Relaxed structures: I41/amd TiO2(112) on P63mc ZnO(11-20)

1 cell of TiO2(112) on 1 of ZnO(11-20), with [1-10] along [0001]; the film is strained by +2.5% and −2.8% in the plane and +0.6% along its normal. The learned potential PET-MAD placed the film on the substrate, for up to three pairs of terminations. DFT then relaxed up to 6 Å on each side of the interface, with the rest of the substrate held and the rest of the film rigid, and the same atoms of each slab alone.

The strained slab of I41/amd TiO2(112) alone (32 O and 16 Ti atoms), relaxed in r2SCAN+rVV10:
48
Lattice="5.2019 0 0 0 5.5981 0 0 0 32" pbc="T T F"
O 2.416 2.37 6.878
O 1.216 5.169 6.878
Ti 1.387 1.101 7.834
Ti 2.246 3.9 7.834
O 2.568 0.232 8.82
O 1.065 3.031 8.821
O 5.113 0.887 9.155
O 3.722 3.686 9.155
Ti 4.989 2.572 10.154
Ti 3.847 5.371 10.153
O 3.744 1.546 11.111
O 5.091 4.345 11.111
O 1.134 2.272 11.522
O 2.499 5.072 11.521
Ti 2.457 1.219 12.482
Ti 1.177 4.019 12.481
O 1.158 0.167 13.449
O 2.476 2.968 13.448
O 3.756 0.923 13.864
O 5.076 3.724 13.861
Ti 3.778 2.673 14.828
Ti 5.058 5.471 14.828
O 5.077 1.622 15.794
O 3.759 4.42 15.796
O 2.475 2.379 16.208
O 1.155 5.175 16.21
Ti 1.177 1.327 17.174
Ti 2.457 4.126 17.174
O 2.476 0.276 18.14
O 1.158 3.074 18.142
O 5.076 1.033 18.554
O 3.756 3.83 18.556
Ti 5.058 2.78 19.521
Ti 3.778 5.58 19.52
O 3.723 1.723 20.468
O 5.11 4.523 20.47
O 1.127 2.441 20.896
O 2.501 5.242 20.892
Ti 2.372 1.403 21.841
Ti 1.262 4.204 21.843
O 1.108 0.31 22.828
O 2.526 3.11 22.828
O 3.648 0.965 23.182
O 5.187 3.765 23.185
Ti 4.835 0.086 24.154
Ti 3.997 2.885 24.151
O 5.02 1.611 25.12
O 3.808 4.41 25.118
